Relaxed crystal structures

CuSbSe2 (Pnma), relaxed in r2SCAN+D4:
{"group": "Pnma", "cell": {"a": 6.353, "b": 3.971, "c": 14.945}, "sites": [["Cu", "4c", 0.2469, 0.25, 0.1716], ["Sb", "4c", 0.2735, 0.25, 0.9397], ["Se", "4c", 0.122, 0.25, 0.3234], ["Se", "4c", 0.3749, 0.25, 0.5972]]}

WSeS (P-3m1), relaxed in r2SCAN+D4:
{"group": "P-3m1", "cell": {"a": 3.236, "c": 12.898}, "sites": [["W", "2d", "1/3", "2/3", 0.2401], ["Se", "2d", "1/3", "2/3", 0.6284], ["S", "2d", "1/3", "2/3", 0.8784]]}

BiSe2 (C2/m), relaxed in r2SCAN+D4:
{"group": "C2/m", "cell": {"a": 16.75, "b": 4.172, "c": 12.163, "beta": 127.34}, "sites": [["Bi", "4i", 0.1116, 0, 0.3982], ["Bi", "4i", 0.1977, 0, 0.0921], ["Se", "4i", 0.1559, 0, 0.8382], ["Se", "4i", 0.2907, 0, 0.6556], ["Se", "4i", 0.4149, 0, 0.455], ["Se", "4i", 0.4636, 0, 0.0587]]}
